Relaxed structures from a DFT study of these cases:
- the reaction O-H* + Hf(NMe2)4 → O-Hf(NMe2)3* + HNMe2 (Hf(NMe2)4 = tetrakis(dimethylamido)hafnium) at a full inhibitor layer of acetylacetone (enol) (bound by Hacac + OH* → C5H7O2* + H2O; 3.1 per nm²), less one molecule per cell, on amorphous Ta2O5 with 4.7 OH per nm²
- the reaction [C5H7O2]* + Hf(NMe2)4 → NMe2* + [C5H7O2]Hf(NMe2)3* (Hf(NMe2)4 = tetrakis(dimethylamido)hafnium) at a full inhibitor layer of acetylacetone (enol) (bound by Hacac + OH* → C5H7O2* + H2O; 3.1 per nm²), less one molecule per cell, on amorphous Ta2O5 with 4.7 OH per nm²
- tetrakis(dimethylamido)hafnium adsorbed on a full inhibitor layer of acetylacetone (enol) (bound by Hacac + OH* → C5H7O2* + H2O; 3.1 per nm²), less one molecule per cell, on amorphous Ta2O5 with 4.7 OH per nm²
- the reaction [C5H7O2]* + Hf(NMe2)4 → NMe2* + [C5H7O2]Hf(NMe2)3* (Hf(NMe2)4 = tetrakis(dimethylamido)hafnium) at a full inhibitor layer of acetylacetone (enol) (bound by Hacac + OH* → C5H7O2* + H2O; 3.1 per nm²) on amorphous Ta2O5 with 4.7 OH per nm²
- the reaction O-H* + Hf(NMe2)4 → O-Hf(NMe2)3* + HNMe2 (Hf(NMe2)4 = tetrakis(dimethylamido)hafnium) at a full inhibitor layer of acetylacetone (enol) (bound by Hacac + OH* → C5H7O2* + H2O; 3.1 per nm²) on amorphous Ta2O5 with 4.7 OH per nm²
- tetrakis(dimethylamido)hafnium adsorbed on a full inhibitor layer of acetylacetone (enol) (bound by Hacac + OH* → C5H7O2* + H2O; 3.1 per nm²) on amorphous Ta2O5 with 4.7 OH per nm²

They can include metastable forms and reference structures, such as a clean host or a free molecule. Learned potentials proposed many of the starting structures, and made any amorphous part.

A slab (C28H60HfN4O70Ta24), relaxed in r2SCAN+rVV10 with the first 49 atoms held:
187
Lattice="11.1278 0 0 -0.443 11.4116 0 0 0 32.5" pbc="T T F"
H 3.724 9.519 6
H 2.882 7.387 6.176
O 2.842 9.295 6.318
O 2.924 6.495 6.567
H 0.595 9.244 6.573
H 1.854 0.684 7.546
O 0.745 9.534 7.479
H 6.773 5.905 7.679
O 9.882 7.999 7.74
O 7.698 6.181 7.752
O 4.599 10.291 7.785
O 2.536 0.328 8.125
O 4.84 5.154 8.054
Ta 2.679 9.712 8.248
Ta 3.183 6.081 8.387
O 7.596 0.341 8.471
O 9.711 10.951 8.577
H 5.228 4.593 8.747
O 1.61 5.16 8.701
O 10.525 2.332 8.774
O 10.202 5.142 8.752
Ta 9.133 6.652 8.841
O 3.209 7.957 8.753
Ta 5.841 0.005 9.033
O 1.934 2.64 8.963
Ta 10.502 9.309 9.037
O 4.866 1.625 9.154
Ta 9.224 1.087 9.33
Ta 0.371 3.85 9.551
O 7.918 2.576 9.663
O 1.227 9.525 9.707
Ta 3.028 1.444 9.814
O 8.508 8.423 9.819
O 3.427 10.754 9.916
O -0.254 7.551 10.129
O 3.652 5.793 10.381
O 8.093 5.995 10.474
O 5.946 4.169 10.618
O 5.814 10.594 10.649
Ta 7.89 4.029 10.814
O 9.86 3.814 10.904
O 9.649 0.663 11.041
O 5.704 8.032 10.97
O 10.435 9.963 11.014
O 1.763 1.004 11.234
O 3.557 2.826 11.165
O 1.224 3.877 11.188
Ta 7.494 7.897 11.373
O 2.809 8.551 11.393
Ta 4.346 4.628 11.553
Ta 0.805 8.449 11.565
Ta 4.329 9.588 11.655
Ta 0.226 0.006 12.228
O 7.748 9.416 12.441
O -0.041 2.023 12.539
O 8.007 3.457 12.546
O 1.374 6.794 12.557
Ta 1.98 2.681 12.688
O 0.982 9.971 12.723
O 3.761 11.076 12.707
O 5.347 5.644 12.828
O 10.311 8.041 12.8
Ta 10.034 3.578 12.959
O 2.957 4.574 12.992
O 9.904 5.429 12.967
O 7.7 6.848 13.031
O 4.78 8.807 13.408
O 3.672 2.233 13.569
O 1.646 0.858 13.684
O 9.696 11.124 13.688
O 0.768 3.929 13.758
Ta 1.76 5.773 14.052
Ta 9.641 6.951 14.13
Ta 8.197 10.129 14.157
Ta 3.477 0.49 14.331
Ta 6.498 5.9 14.308
O 6.7 11.165 14.354
O 9.352 3.161 14.701
O 6.408 4.065 14.808
O 2.938 7.052 14.839
O 0.135 6.431 14.981
O 8.682 8.464 14.97
O 3.012 10.01 15.017
O 8.303 5.69 15.204
Ta 4.146 8.524 15.168
O 5.565 7 15.422
O 4.956 0.713 15.633
O 2.341 4.416 15.686
H 0.241 0.278 15.888
O 2.504 1.446 15.918
Ta 7.96 3.699 15.867
H 10.074 1.438 15.977
O 5.654 9.544 16.156
O 8.194 10.819 16.224
Ta 6.607 0.204 16.336
O 7.432 1.971 16.342
H 1.169 7.838 16.258
H 1.044 9.563 16.423
C 10.609 0.691 16.56
C 2.329 4.28 16.943
H 6.154 9.081 16.86
C 1.118 8.632 16.995
C 9.235 11.044 17.035
C 2.478 1.746 17.146
O 3.489 8.544 17.245
O 6.725 4.646 17.257
H -0.018 1.179 17.391
O 9.272 4.044 17.398
H 2.931 6.253 17.399
C 2.404 3.053 17.637
H 1.216 5.968 17.557
H 0.219 8.532 17.6
C 2.198 5.532 17.753
C 2.361 8.703 17.821
H 1.246 11.305 17.78
H 3.413 0.018 17.964
C 2.479 0.579 18.082
H 4.888 5.939 18.092
O 6.455 0.067 18.155
O 7.513 8.908 18.245
C 9.418 10.35 18.18
C 6.916 5.394 18.267
H 8.187 1.702 18.505
C 9.248 4.729 18.493
H 6.245 2.61 18.576
H 5.989 7.235 18.627
H 2.357 3.138 18.713
C 5.742 6.175 18.718
C 8.583 9.301 18.72
H 2.318 5.375 18.824
H 10.285 10.622 18.771
H 0.099 4.034 18.866
C 8.152 5.46 18.917
H 4.852 3.593 19.048
H 2.329 0.846 19.126
H 4.457 1.228 19.052
H 9.834 1.6 19.132
C 2.209 8.944 19.2
C 10.494 4.695 19.32
C 8.776 1.698 19.417
C 5.582 2.856 19.399
H -0.211 5.698 19.413
H 9.902 7.9 19.625
H 1.215 8.739 19.58
H 5.516 5.982 19.767
H 8.237 6.049 19.818
O 4.12 10.213 19.803
N 4.915 1.636 19.86
H 8.675 2.692 19.889
C 9.158 8.637 19.951
C 3.06 9.585 20.112
H 6.163 3.287 20.216
N 8.364 0.655 20.317
H 10.261 4.35 20.329
H 5.252 8.2 20.254
Hf 6.002 11.256 20.426
H 3.178 2.682 20.505
H 8.377 8.133 20.509
H 9.664 9.358 20.593
H 10.354 0.281 20.903
C 3.909 1.953 20.874
H 6.611 7.441 21.088
H 3.387 1.049 21.18
C 5.805 8.188 21.186
C 9.369 0.515 21.346
N 6.313 9.492 21.511
C 2.624 9.602 21.555
H 4.404 2.372 21.745
H 1.684 9.077 21.714
H 9.507 1.446 21.921
H 7.471 2.449 21.859
H 2.533 10.624 21.926
H 5.144 7.796 21.982
H 8.679 11.136 22.05
H 3.405 9.126 22.151
N 6.265 0.785 22.289
C 6.83 2.062 22.652
H 7.897 8.775 22.732
C 6.986 9.396 22.792
H 6.063 2.829 22.87
H 7.261 10.378 23.171
H 4.641 10.709 23.178
C 5.435 0.31 23.372
H 4.55 0.949 23.546
H 6.337 8.918 23.544
H 7.437 1.984 23.57
H 5.99 0.294 24.325

A slab (C26H53HfN3O70Ta24), relaxed in r2SCAN+rVV10 with the first 49 atoms held:
177
Lattice="11.1278 0 0 -0.443 11.4116 0 0 0 32.5" pbc="T T F"
H 3.724 9.519 6
H 2.882 7.387 6.176
O 2.842 9.295 6.318
O 2.924 6.495 6.567
H 0.595 9.244 6.573
H 1.854 0.684 7.546
O 0.745 9.534 7.479
H 6.773 5.905 7.679
O 9.882 7.999 7.74
O 7.698 6.181 7.752
O 4.599 10.291 7.785
O 2.536 0.328 8.125
O 4.84 5.154 8.054
Ta 2.679 9.712 8.248
Ta 3.183 6.081 8.387
O 7.596 0.341 8.471
O 9.711 10.951 8.577
H 5.228 4.593 8.747
O 1.61 5.16 8.701
O 10.525 2.332 8.774
O 10.202 5.142 8.752
Ta 9.133 6.652 8.841
O 3.209 7.957 8.753
Ta 5.841 0.005 9.033
O 1.934 2.64 8.963
Ta 10.502 9.309 9.037
O 4.866 1.625 9.154
Ta 9.224 1.087 9.33
Ta 0.371 3.85 9.551
O 7.918 2.576 9.663
O 1.227 9.525 9.707
Ta 3.028 1.444 9.814
O 8.508 8.423 9.819
O 3.427 10.754 9.916
O -0.254 7.551 10.129
O 3.652 5.793 10.381
O 8.093 5.995 10.474
O 5.946 4.169 10.618
O 5.814 10.594 10.649
Ta 7.89 4.029 10.814
O 9.86 3.814 10.904
O 9.649 0.663 11.041
O 5.704 8.032 10.97
O 10.435 9.963 11.014
O 1.763 1.004 11.234
O 3.557 2.826 11.165
O 1.224 3.877 11.188
Ta 7.494 7.897 11.373
O 2.809 8.551 11.393
Ta 4.344 4.622 11.551
Ta 0.81 8.45 11.563
Ta 4.322 9.608 11.65
Ta 0.234 0.011 12.214
O 7.772 9.414 12.443
O -0.061 2.026 12.537
O 1.357 6.788 12.544
O 7.993 3.472 12.556
Ta 1.964 2.691 12.691
O 0.992 9.98 12.712
O 3.738 11.094 12.69
O 10.313 8.058 12.81
O 5.358 5.595 12.856
Ta 10.018 3.574 12.978
O 2.945 4.583 12.974
O 9.899 5.43 12.971
O 7.701 6.853 13.041
O 4.809 8.841 13.387
O 3.64 2.252 13.577
O 1.623 0.872 13.697
O 9.727 11.11 13.691
O 0.756 3.932 13.757
Ta 1.76 5.774 14.045
Ta 9.657 6.949 14.13
Ta 8.246 10.102 14.153
Ta 3.446 0.495 14.331
Ta 6.5 5.906 14.326
O 6.751 11.163 14.32
O 9.345 3.195 14.725
O 2.954 7.055 14.778
O 6.394 4.121 14.969
O 0.146 6.44 14.988
O 8.709 8.46 15
O 3.012 10.024 15
Ta 4.15 8.535 15.138
O 8.315 5.712 15.236
O 5.577 7.032 15.414
O 5.006 0.793 15.513
H 0.217 0.193 15.747
O 2.368 4.397 15.651
Ta 8.005 3.766 15.948
O 2.537 1.362 15.993
O 5.631 9.61 16.126
Ta 6.647 0.283 16.205
H 10.251 1.471 16.187
H 1.168 8.012 16.156
O 8.244 10.839 16.226
O 7.506 2.006 16.341
C 10.746 0.579 16.576
H 1.015 9.688 16.636
C 2.607 4.288 16.888
C 1.148 8.67 17.019
H 5.859 9.223 16.988
C 9.294 10.996 17.03
O 3.522 8.445 17.136
C 2.806 1.751 17.179
H 0.286 0.857 17.386
O 9.405 4.057 17.398
H 3.6 6.085 17.384
H 1.856 6.198 17.392
O 6.834 4.567 17.503
C 2.817 3.083 17.594
C 2.69 5.555 17.674
H 0.293 8.433 17.65
H 3.889 0.047 17.838
C 2.431 8.628 17.782
O 6.457 0.09 18.022
H 2.184 0.023 18.237
C 3.061 0.673 18.183
C 9.489 10.269 18.164
H 3.023 3.218 18.647
C 9.446 4.552 18.59
C 7.054 5.029 18.669
O 7.392 9.224 18.658
H 10.441 10.437 18.651
H 0.221 5.434 18.771
H 2.695 5.402 18.751
C 8.632 9.337 18.829
H 5.622 2.182 18.972
H 0.224 3.692 18.976
H 5.644 6.57 18.952
H 9.771 1.511 19.072
H 8.039 1.845 19.051
H 3.299 1.047 19.176
C 10.796 4.601 19.214
H 5.012 4.943 19.198
C 8.329 5.038 19.249
H 9.507 7.473 19.249
C 2.4 8.84 19.157
C 5.872 5.586 19.379
O 4.64 9.484 19.497
H 1.422 8.854 19.621
C 8.869 1.568 19.707
C 9.299 8.399 19.795
C 3.47 9.31 19.943
Hf 6.313 10.851 20.012
C 5.5 2.285 20.052
H 4.521 2.759 20.24
H 10.24 8.79 20.179
H 10.744 4.75 20.291
H 8.441 5.422 20.253
N 8.619 0.324 20.395
H 9.028 2.399 20.416
H 6.258 3.004 20.415
H 6.048 5.696 20.446
H 8.62 8.161 20.613
N 5.604 1.015 20.728
H 10.244 11.399 20.689
H 5.907 7.855 20.833
C 9.733 0.01 21.248
C 3.144 9.742 21.345
H 2.904 10.809 21.322
H 2.287 9.202 21.746
N 6.516 9.643 21.716
H 9.158 10.453 21.727
C 6.227 8.234 21.8
H 9.867 0.765 22.042
H 4.016 9.628 21.986
C 5.301 1.207 22.131
H 7.109 7.65 22.124
H 4.296 1.64 22.265
H 5.436 8.007 22.537
H 6.009 1.901 22.616
H 5.33 0.266 22.679
C 6.941 10.131 23.01
H 7.201 11.19 22.968
H 7.82 9.583 23.389
H 6.15 10.009 23.769

A slab (C20H36O70Ta24), relaxed in r2SCAN+rVV10 with the first 49 atoms held:
150
Lattice="11.1278 0 0 -0.443 11.4116 0 0 0 30" pbc="T T F"
H 3.724 9.519 6
H 2.882 7.387 6.176
O 2.842 9.295 6.318
O 2.924 6.495 6.567
H 0.595 9.244 6.573
H 1.854 0.684 7.546
O 0.745 9.534 7.479
H 6.773 5.905 7.679
O 9.882 7.999 7.74
O 7.698 6.181 7.752
O 4.599 10.291 7.785
O 2.536 0.328 8.125
O 4.84 5.154 8.054
Ta 2.679 9.712 8.248
Ta 3.183 6.081 8.387
O 7.596 0.341 8.471
O 9.711 10.951 8.577
H 5.228 4.593 8.747
O 1.61 5.16 8.701
O 10.525 2.332 8.774
O 10.202 5.142 8.752
Ta 9.133 6.652 8.841
O 3.209 7.957 8.753
Ta 5.841 0.005 9.033
O 1.934 2.64 8.963
Ta 10.502 9.309 9.037
O 4.866 1.625 9.154
Ta 9.224 1.087 9.33
Ta 0.371 3.85 9.551
O 7.918 2.576 9.663
O 1.227 9.525 9.707
Ta 3.028 1.444 9.814
O 8.508 8.423 9.819
O 3.427 10.754 9.916
O -0.254 7.551 10.129
O 3.652 5.793 10.381
O 8.093 5.995 10.474
O 5.946 4.169 10.618
O 5.814 10.594 10.649
Ta 7.89 4.029 10.814
O 9.86 3.814 10.904
O 9.649 0.663 11.041
O 5.704 8.032 10.97
O 10.435 9.963 11.014
O 1.763 1.004 11.234
O 3.557 2.826 11.165
O 1.224 3.877 11.188
Ta 7.494 7.897 11.373
O 2.809 8.551 11.393
Ta 4.34 4.614 11.55
Ta 0.815 8.447 11.563
Ta 4.323 9.602 11.642
Ta 0.237 0.01 12.206
O -0.063 2.028 12.54
O 7.744 9.411 12.463
O 7.985 3.512 12.567
O 1.379 6.798 12.565
Ta 1.954 2.705 12.701
O 1.006 9.985 12.7
O 3.725 11.099 12.674
O 10.327 8.047 12.795
O 5.384 5.54 12.87
Ta 10.019 3.578 12.984
O 2.942 4.595 12.975
O 9.931 5.429 12.993
O 7.719 6.848 13.038
O 4.802 8.837 13.354
O 3.621 2.26 13.585
O 1.61 0.87 13.701
O 9.754 11.053 13.692
O 0.761 3.934 13.779
Ta 1.783 5.797 14.07
Ta 9.677 6.967 14.14
Ta 8.234 10.129 14.159
O 6.864 11.4 14.24
Ta 3.424 0.479 14.303
Ta 6.539 5.868 14.323
O 9.312 3.127 14.705
O 2.992 7.076 14.792
O 0.173 6.48 15.01
O 8.74 8.474 14.984
O 3.084 10.038 15.02
O 6.414 4.113 15.063
Ta 4.223 8.541 15.146
O 8.353 5.688 15.223
O 5.04 0.831 15.421
O 5.621 7.007 15.391
O 2.414 4.419 15.672
O 5.912 9.582 15.8
H 0.179 0.223 15.938
O 2.548 1.326 16.012
Ta 8.055 3.748 15.98
Ta 6.675 0.328 16.083
O 8.277 10.867 16.176
H 10.291 1.518 16.501
O 7.521 2.008 16.482
H 1.249 7.94 16.546
H 6.409 9.136 16.532
H 1.286 9.675 16.717
C 10.724 0.561 16.8
C 2.94 4.29 16.817
C 2.96 1.741 17.149
O 3.748 8.552 17.139
C 9.214 10.991 17.12
O 9.612 4.135 17.225
H 4.355 5.825 17.185
H 2.689 6.346 17.272
C 1.371 8.739 17.279
C 3.155 3.075 17.504
C 3.358 5.535 17.531
H 0.268 0.712 17.641
O 7.067 4.614 17.626
H 0.537 5.749 17.605
H 3.389 11.311 17.734
C 2.722 8.702 17.922
O 7.414 8.718 17.907
O 5.852 11.269 17.856
H 0.565 8.696 18.01
C 3.213 0.679 18.175
C 9.82 4.97 18.189
C 9.169 10.295 18.282
H 2.262 0.211 18.446
H 5.591 10.48 18.389
H 3.555 3.207 18.502
C 0.123 5.239 18.48
H 0.67 4.299 18.579
C 7.445 5.317 18.619
H 3.389 5.409 18.612
C 8.213 9.274 18.659
C 8.795 5.572 18.896
H 6.024 6.814 19.034
H 9.92 10.548 19.021
H 3.696 1.055 19.074
C 2.835 8.819 19.29
H 0.264 5.861 19.362
H 5.529 5.177 19.507
C 6.366 5.872 19.482
O 5.137 9.34 19.574
H 9.043 6.22 19.723
H 1.91 8.788 19.853
C 4.039 9.012 20.043
C 8.263 8.907 20.126
H 7.537 8.134 20.351
H 9.271 8.595 20.413
H 6.718 6.081 20.49
H 8.021 9.795 20.716
C 3.916 8.83 21.544
H 3.526 7.838 21.785
H 4.887 8.972 22.013
H 3.21 9.557 21.953

A slab (C28H60HfN4O70Ta24), relaxed in r2SCAN+rVV10 with the first 49 atoms held:
187
Lattice="11.1278 0 0 -0.443 11.4116 0 0 0 32.5" pbc="T T F"
H 3.724 9.519 6
H 2.882 7.387 6.176
O 2.842 9.295 6.318
O 2.924 6.495 6.567
H 0.595 9.244 6.573
H 1.854 0.684 7.546
O 0.745 9.534 7.479
H 6.773 5.905 7.679
O 9.882 7.999 7.74
O 7.698 6.181 7.752
O 4.599 10.291 7.785
O 2.536 0.328 8.125
O 4.84 5.154 8.054
Ta 2.679 9.712 8.248
Ta 3.183 6.081 8.387
O 7.596 0.341 8.471
O 9.711 10.951 8.577
H 5.228 4.593 8.747
O 1.61 5.16 8.701
O 10.525 2.332 8.774
O 10.202 5.142 8.752
Ta 9.133 6.652 8.841
O 3.209 7.957 8.753
Ta 5.841 0.005 9.033
O 1.934 2.64 8.963
Ta 10.502 9.309 9.037
O 4.866 1.625 9.154
Ta 9.224 1.087 9.33
Ta 0.371 3.85 9.551
O 7.918 2.576 9.663
O 1.227 9.525 9.707
Ta 3.028 1.444 9.814
O 8.508 8.423 9.819
O 3.427 10.754 9.916
O -0.254 7.551 10.129
O 3.652 5.793 10.381
O 8.093 5.995 10.474
O 5.946 4.169 10.618
O 5.814 10.594 10.649
Ta 7.89 4.029 10.814
O 9.86 3.814 10.904
O 9.649 0.663 11.041
O 5.704 8.032 10.97
O 10.435 9.963 11.014
O 1.763 1.004 11.234
O 3.557 2.826 11.165
O 1.224 3.877 11.188
Ta 7.494 7.897 11.373
O 2.809 8.551 11.393
Ta 4.347 4.622 11.554
Ta 0.814 8.477 11.567
Ta 4.33 9.607 11.655
Ta 0.251 0.029 12.21
O 7.707 9.506 12.313
O -0.065 2.03 12.521
O 8.021 3.562 12.597
O 1.246 6.864 12.599
O 3.719 11.138 12.635
Ta 1.988 2.69 12.697
O 1.017 9.996 12.697
Ta 10.098 3.617 12.943
O 5.401 5.535 12.882
O 10.002 5.497 12.893
O 10.109 8.237 12.922
O 2.946 4.635 12.956
O 7.695 6.939 13.081
O 4.814 8.949 13.408
O 3.657 2.312 13.575
O 1.653 0.915 13.685
O 9.858 11.08 13.749
O 0.799 3.936 13.757
Ta 8.559 9.773 13.974
Ta 1.81 5.804 14.063
Ta 9.723 6.869 14.186
Ta 3.513 0.511 14.295
Ta 6.491 5.943 14.364
O 3.063 7.049 14.639
O 9.507 3.204 14.708
O 7.257 10.735 14.784
O 2.939 10.06 14.987
O 8.367 5.648 15.125
O 0.194 6.436 15.064
O 5.178 0.668 15.249
O 8.901 8.38 15.201
Ta 4.122 8.605 15.177
O 6.271 4.312 15.31
O 5.66 7.195 15.364
O 2.315 4.576 15.714
Ta 8.02 3.618 15.799
H 10.021 1.107 15.963
O 2.721 1.472 15.988
O 7.421 1.894 15.976
Ta 6.638 0.132 16.316
O 5.382 9.658 16.368
H 10.584 11.159 16.406
C 10.501 0.618 16.81
H 1.178 9.76 16.769
H 10.248 4.948 16.948
C 2.137 4.365 16.961
O 3.309 8.237 16.988
H 0.108 1.295 17.242
C 2.654 1.85 17.195
H 0.692 8.133 17.18
H 0.877 6.031 17.318
O 7.922 11.137 17.333
H 4.828 5.634 17.423
H 5.329 9.293 17.398
C 2.336 3.149 17.629
N 8.596 3.843 17.629
H 6.915 6.796 17.564
C 1.169 9.028 17.584
H 8.995 8.086 17.692
C 9.475 0.191 17.813
C 1.732 5.546 17.785
H 2.546 6.268 17.762
H 3.595 0.09 17.932
C 9.842 4.542 17.876
C 2.592 8.755 17.941
O 5.965 0.491 18.036
H 5.229 4.056 18.115
C 2.836 0.801 18.248
H 10.585 3.854 18.3
H 1.894 0.257 18.369
C 4.988 5.097 18.356
H 0.59 9.416 18.42
H 7.096 2.72 18.597
H 9.691 5.37 18.581
C 7.025 6.523 18.605
H 2.233 3.227 18.704
C 8.772 8.293 18.74
O 5.425 8.958 18.704
H 6.543 0.278 18.825
C 8.044 3.212 18.813
H 1.5 5.289 18.817
H 8.155 9.197 18.751
H 4.08 5.074 18.955
C 9.733 0.253 19.163
H 3.122 1.222 19.21
H 8.742 2.462 19.193
C 6.084 5.682 19.178
C 3.102 9.012 19.191
H 9.683 8.479 19.309
C 7.978 7.204 19.368
H 10.737 0.534 19.462
C 4.489 8.968 19.537
H 7.892 3.956 19.597
H 2.403 9.285 19.97
O 7.112 11.342 20.063
C 8.345 11.396 20.211
O 6.081 5.345 20.419
O 8.162 6.984 20.612
H 0.078 5.49 20.823
H 10.507 3.164 20.927
H 5.4 3.098 20.96
C 4.881 8.972 20.982
H 5.528 8.111 21.175
H 5.486 9.863 21.172
C 8.902 11.157 21.591
H 10.304 0.239 21.748
H 6.281 1.751 21.71
H 4.026 8.941 21.655
H 9.053 10.079 21.708
C 9.933 3.392 21.844
C 10.658 5.648 21.77
H 10.362 6.698 21.801
C 5.779 2.712 21.907
H 9.072 2.721 21.868
N 9.509 4.774 21.871
Hf 7.55 5.43 21.954
H 8.625 0.063 22.345
N 6.672 3.67 22.511
H 4.918 2.497 22.56
H 0.249 5.473 22.585
H 10.589 3.144 22.695
H 8.742 8.003 23.013
N 7.158 6.711 23.493
H 7.683 2.251 23.733
H 7.331 8.81 23.708
C 7.148 3.212 23.803
C 7.946 7.897 23.753
H 7.844 3.937 24.245
H 5.512 5.659 24.258
H 6.321 3.077 24.515
C 6.106 6.549 24.474
H 5.426 7.415 24.478
H 8.415 7.867 24.748
H 6.509 6.451 25.493

A slab (C23H54HfN4O69Ta24), relaxed in r2SCAN+rVV10 with the first 49 atoms held:
175
Lattice="11.1278 0 0 -0.443 11.4116 0 0 0 32.5" pbc="T T F"
H 3.724 9.519 6
H 2.882 7.387 6.176
O 2.842 9.295 6.318
O 2.924 6.495 6.567
H 0.595 9.244 6.573
H 1.854 0.684 7.546
O 0.745 9.534 7.479
H 6.773 5.905 7.679
O 9.882 7.999 7.74
O 7.698 6.181 7.752
O 4.599 10.291 7.785
O 2.536 0.328 8.125
O 4.84 5.154 8.054
Ta 2.679 9.712 8.248
Ta 3.183 6.081 8.387
O 7.596 0.341 8.471
O 9.711 10.951 8.577
H 5.228 4.593 8.747
O 1.61 5.16 8.701
O 10.525 2.332 8.774
O 10.202 5.142 8.752
Ta 9.133 6.652 8.841
O 3.209 7.957 8.753
Ta 5.841 0.005 9.033
O 1.934 2.64 8.963
Ta 10.502 9.309 9.037
O 4.866 1.625 9.154
Ta 9.224 1.087 9.33
Ta 0.371 3.85 9.551
O 7.918 2.576 9.663
O 1.227 9.525 9.707
Ta 3.028 1.444 9.814
O 8.508 8.423 9.819
O 3.427 10.754 9.916
O -0.254 7.551 10.129
O 3.652 5.793 10.381
O 8.093 5.995 10.474
O 5.946 4.169 10.618
O 5.814 10.594 10.649
Ta 7.89 4.029 10.814
O 9.86 3.814 10.904
O 9.649 0.663 11.041
O 5.704 8.032 10.97
O 10.435 9.963 11.014
O 1.763 1.004 11.234
O 3.557 2.826 11.165
O 1.224 3.877 11.188
Ta 7.494 7.897 11.373
O 2.809 8.551 11.393
Ta 4.336 4.611 11.548
Ta 0.816 8.455 11.559
Ta 4.331 9.596 11.629
Ta 0.227 0.012 12.213
O -0.07 2.03 12.511
O 7.761 9.339 12.497
O 7.983 3.501 12.568
O 1.391 6.784 12.573
Ta 1.957 2.681 12.694
O 1.008 9.985 12.694
O 3.722 11.06 12.691
O 10.354 8.044 12.803
O 5.364 5.537 12.881
Ta 10.017 3.56 12.973
O 2.947 4.572 12.987
O 9.95 5.413 12.958
O 7.734 6.785 13.023
O 4.786 8.823 13.383
O 3.609 2.223 13.593
O 1.589 0.876 13.671
O 9.766 11.097 13.709
O 0.758 3.913 13.781
Ta 1.747 5.754 14.056
Ta 9.677 6.937 14.102
O 6.675 11.192 14.071
Ta 3.399 0.442 14.314
Ta 6.522 5.893 14.316
Ta 8.29 10.132 14.253
O 9.319 3.124 14.699
O 2.944 7.019 14.842
O 0.151 6.434 15.009
O 8.715 8.402 14.967
O 2.931 9.959 15.017
O 6.373 4.172 15.133
Ta 4.115 8.517 15.1
O 8.349 5.663 15.236
O 5.629 7.087 15.344
O 4.983 0.764 15.426
O 2.403 4.332 15.714
Ta 6.742 0.258 15.892
O 2.448 1.209 15.987
Ta 8.058 3.753 15.956
O 8.081 10.759 16.049
O 5.524 9.696 16.119
O 7.467 1.98 16.272
C 3.003 4.131 16.803
H 1.165 9.04 16.842
H 1.319 7.311 16.944
H 3.507 6.197 16.954
H 5.344 9.525 17.059
C 2.772 1.595 17.16
O 9.647 4.076 17.214
H 7.513 6.939 17.168
O 3.731 8.39 17.221
H 7.664 9.293 17.203
H 4.795 5.08 17.41
H 9.569 7.824 17.434
C 3.052 2.905 17.524
C 3.719 5.27 17.464
C 1.389 8.225 17.539
O 7.103 4.249 17.772
H 9.777 9.524 17.915
O 6.622 0.015 17.973
C 7.153 7.501 18.032
H 6.073 7.604 17.973
H 1.602 11.226 18.045
H 3.355 11.346 17.993
H 10.349 0.9 18.053
H 0.547 5.431 18.15
C 2.771 8.411 18.063
N 7.813 8.812 18.095
C 2.88 0.504 18.181
C 9.267 8.594 18.154
H 0.651 8.212 18.337
H 6.423 0.863 18.395
C 9.848 4.427 18.432
H 8.75 1.483 18.518
H 3.431 3.013 18.535
H 3.449 5.347 18.52
H 0.721 3.746 18.576
C 0.144 4.648 18.799
C 9.685 1.081 18.913
H 7.416 6.953 18.934
C 7.476 4.469 18.975
H 2.889 0.875 19.204
H 9.548 8.274 19.16
C 8.814 4.587 19.35
C 2.973 8.596 19.433
H 10.151 1.864 19.533
O 5.233 9.288 19.456
H -0.107 10.65 19.491
H 5.71 5.431 19.641
N 9.012 11.288 19.69
H 0.266 4.929 19.843
Hf 7.142 10.43 19.764
H 5.779 3.711 19.978
C 6.374 4.628 19.968
H 2.103 8.491 20.069
C 4.168 8.98 20.071
H 4.718 0.187 20.24
C 10.257 10.835 20.263
H 9.053 4.825 20.376
H 4.98 1.878 20.676
H 6.59 7.417 20.72
N 6.698 0.627 20.781
H 10.116 9.91 20.821
H -0.001 0.177 20.947
C 5.275 0.84 20.912
H 6.741 4.836 20.97
N 7.586 9.153 21.334
H 8.487 1.41 21.547
H 8.136 7.113 21.534
C 7.245 7.766 21.517
H 7.12 2.538 21.591
C 4.159 9.042 21.577
C 7.41 1.483 21.709
H 4.917 0.65 21.938
H 3.252 9.523 21.944
H 5.041 9.567 21.94
H 4.169 8.024 21.975
H 8.468 10.724 22.427
H 6.719 7.601 22.473
C 8.174 9.681 22.549
H 7.202 1.218 22.759
H 9.072 9.116 22.848
H 7.468 9.627 23.395
